Relaxed point defects in Mo3Si4 (I4/mmm)

Each is one defect in a periodic cell, named by the atoms that it adds and removes. Nearby atoms may have rearranged, and its site needn't be the most stable one. Unless it was free, the lattice is the bulk crystal's, which may come from another functional.

One Si vacancy (Mo27Si35), relaxed in r2SCAN:
62
Lattice="9.5514 0 0 -4.7757 -4.7757 9.4487 0 -19.1028 18.8973" pbc="T T T"
Mo 0 -3.178 5.535
Mo 3.175 -3.175 5.539
Mo 6.376 -3.175 5.539
Si -1.578 -4.776 6.798
Si 1.578 -4.776 6.798
Si 4.776 -4.776 6.778
Si 3.178 -6.373 8.132
Si 6.373 -6.373 8.132
Si 0 -6.427 8.154
Mo 4.776 -7.966 9.443
Mo -1.586 -4.776 9.443
Mo 1.586 -4.776 9.443
Mo 4.776 -4.776 9.446
Mo -1.631 -7.921 9.481
Mo 1.631 -7.921 9.481
Si 0 -9.551 10.627
Si -3.17 -6.382 10.739
Si 3.17 -6.382 10.739
Si 3.177 -9.551 10.75
Si 6.374 -9.551 10.75
Si 0 -6.374 10.75
Si 1.579 -11.13 12.089
Si 4.776 -11.139 12.097
Si 7.972 -11.13 12.089
Si -1.579 -7.972 12.089
Si 1.579 -7.972 12.089
Si 4.776 -7.963 12.097
Mo 0 -9.551 13.35
Mo 0 -12.738 13.365
Mo 3.178 -12.729 13.351
Mo 6.374 -12.729 13.351
Mo -3.186 -9.551 13.365
Mo 3.186 -9.551 13.365
Mo 4.776 -14.327 14.837
Mo 1.598 -14.327 14.983
Mo 7.954 -14.327 14.983
Mo -1.601 -11.152 14.988
Mo 1.601 -11.152 14.988
Mo 4.776 -11.149 14.983
Si 0 -15.905 16.246
Si 0 -12.749 16.246
Si 3.272 -15.83 16.281
Si 6.279 -15.83 16.281
Si -3.272 -12.824 16.281
Si 3.272 -12.824 16.281
Si 1.598 -17.505 17.581
Si 4.776 -17.451 17.603
Si 7.954 -17.505 17.581
Si -1.652 -14.327 17.603
Si 1.652 -14.327 17.603
Mo -3.145 -15.958 18.93
Mo 3.145 -15.958 18.93
Mo 0 -15.913 18.891
Si -1.606 -17.497 20.188
Si 1.606 -17.497 20.188
Si 4.776 -17.504 20.199
Si 0 -19.103 21.525
Si 3.188 -19.103 21.546
Si 6.364 -19.103 21.546
Mo -1.598 -20.701 22.8
Mo 1.598 -20.701 22.8
Mo 4.776 -20.692 22.814
